Relaxed crystal structures

Dy2BiN (P4/nmm), relaxed in r2SCAN:
{"group": "P4/nmm", "origin": 2, "cell": {"a": 4.529, "c": 9.075}, "sites": [["Dy", "2a", 0.75, 0.25, 0], ["Dy", "2c", 0.25, 0.25, 0.3192], ["Bi", "2c", 0.25, 0.25, 0.6872], ["N", "2c", 0.25, 0.25, 0.0775]]}

DyPdBi (F-43m), relaxed in r2SCAN:
{"group": "F-43m", "cell": {"a": 6.671}, "sites": [["Dy", "4a", 0, 0, 0], ["Bi", "4b", 0.5, 0.5, 0.5], ["Pd", "4c", 0.25, 0.25, 0.25]]}

DyPd2Bi (Fm-3m), relaxed in r2SCAN:
{"group": "Fm-3m", "cell": {"a": 6.881}, "sites": [["Dy", "4a", 0, 0, 0], ["Bi", "4b", 0.5, 0.5, 0.5], ["Pd", "8c", 0.25, 0.25, 0.25]]}

Dy2Pd4InBi (P4/mmm), relaxed in r2SCAN:
{"group": "P4/mmm", "cell": {"a": 4.757, "c": 6.982}, "sites": [["In", "1a", 0, 0, 0], ["Bi", "1d", 0.5, 0.5, 0.5], ["Dy", "1b", 0, 0, 0.5], ["Dy", "1c", 0.5, 0.5, 0], ["Pd", "4i", 0, 0.5, 0.2319]]}

Dy4Pd5Bi4 (P-43m), relaxed in r2SCAN:
{"group": "P-43m", "cell": {"a": 6.733}, "sites": [["Dy", "4e", 0.2474, 0.2474, 0.2474], ["Bi", "4e", 0.7521, 0.7521, 0.7521], ["Pd", "1a", 0, 0, 0], ["Pd", "3c", 0, 0.5, 0.5], ["Pd", "1b", 0.5, 0.5, 0.5]]}

Dy2Pd3PbBi (R3m), relaxed in r2SCAN:
{"group": "R3m", "cell": {"a": 4.759, "c": 23.714}, "sites": [["Pb", "3a", 0, 0, 0], ["Pd", "3a", 0, 0, 0.1273], ["Dy", "3a", 0, 0, 0.2485], ["Pd", "3a", 0, 0, 0.3688], ["Bi", "3a", 0, 0, 0.503], ["Pd", "3a", 0, 0, 0.6272], ["Dy", "3a", 0, 0, 0.754]]}

LiDyPdBi (F-43m), relaxed in r2SCAN:
{"group": "F-43m", "cell": {"a": 6.878}, "sites": [["Dy", "4a", 0, 0, 0], ["Bi", "4b", 0.5, 0.5, 0.5], ["Pd", "4c", 0.25, 0.25, 0.25], ["Li", "4d", 0.75, 0.75, 0.75]]}

LiDyRhBi (F-43m), relaxed in r2SCAN:
{"group": "F-43m", "cell": {"a": 6.72}, "sites": [["Dy", "4a", 0, 0, 0], ["Bi", "4b", 0.5, 0.5, 0.5], ["Rh", "4c", 0.25, 0.25, 0.25], ["Li", "4d", 0.75, 0.75, 0.75]]}

Dy3Rh2PdBi3 (P-62m), relaxed in r2SCAN:
{"group": "P-62m", "cell": {"a": 7.671, "c": 3.988}, "sites": [["Dy", "3g", 0.6053, 0, 0.5], ["Bi", "3f", 0.2743, 0, 0], ["Rh", "2c", "1/3", "2/3", 0], ["Pd", "1b", 0, 0, 0.5]]}

Dy4Rh5Bi4 (P-43m), relaxed in r2SCAN:
{"group": "P-43m", "cell": {"a": 6.641}, "sites": [["Dy", "4e", 0.247, 0.247, 0.247], ["Bi", "4e", 0.7537, 0.7537, 0.7537], ["Rh", "1a", 0, 0, 0], ["Rh", "3c", 0, 0.5, 0.5], ["Rh", "1b", 0.5, 0.5, 0.5]]}

DyRh2Bi (Fm-3m), relaxed in r2SCAN:
{"group": "Fm-3m", "cell": {"a": 6.724}, "sites": [["Dy", "4a", 0, 0, 0], ["Bi", "4b", 0.5, 0.5, 0.5], ["Rh", "8c", 0.25, 0.25, 0.25]]}

Dy4Rh3Pd2Bi4 (P-43m), relaxed in r2SCAN:
{"group": "P-43m", "cell": {"a": 6.682}, "sites": [["Dy", "4e", 0.2486, 0.2486, 0.2486], ["Bi", "4e", 0.752, 0.752, 0.752], ["Pd", "1a", 0, 0, 0], ["Rh", "3c", 0, 0.5, 0.5], ["Pd", "1b", 0.5, 0.5, 0.5]]}

DyRhBi (P-62m), relaxed in PBEsol:
{"group": "P-62m", "cell": {"a": 7.547, "c": 3.927}, "sites": [["Dy", "3g", 0.5997, 0, 0.5], ["Bi", "3f", 0.2657, 0, 0], ["Rh", "2c", "1/3", "2/3", 0], ["Rh", "1b", 0, 0, 0.5]]}

Dy2Rh2CuBi2 (P-4m2), relaxed in PBEsol:
{"group": "P-4m2", "cell": {"a": 4.648, "c": 6.707}, "sites": [["Rh", "1a", 0, 0, 0], ["Cu", "1b", 0.5, 0.5, 0], ["Rh", "1c", 0.5, 0.5, 0.5], ["Dy", "2g", 0, 0.5, 0.2632], ["Bi", "2g", 0, 0.5, 0.7513]]}

Dy2Rh2CdBi2 (P-4m2), relaxed in PBEsol:
{"group": "P-4m2", "cell": {"a": 4.623, "c": 7.191}, "sites": [["Rh", "1a", 0, 0, 0], ["Cd", "1b", 0.5, 0.5, 0], ["Rh", "1c", 0.5, 0.5, 0.5], ["Dy", "2g", 0, 0.5, 0.2729], ["Bi", "2g", 0, 0.5, 0.7309]]}

DyRhBi (F-43m), relaxed in r2SCAN:
{"group": "F-43m", "cell": {"a": 6.618}, "sites": [["Dy", "4a", 0, 0, 0], ["Bi", "4b", 0.5, 0.5, 0.5], ["Rh", "4c", 0.25, 0.25, 0.25]]}

DyRhBi (F-43m), relaxed in PBEsol:
{"group": "F-43m", "cell": {"a": 6.565}, "sites": [["Dy", "4a", 0, 0, 0], ["Bi", "4b", 0.5, 0.5, 0.5], ["Rh", "4c", 0.25, 0.25, 0.25]]}
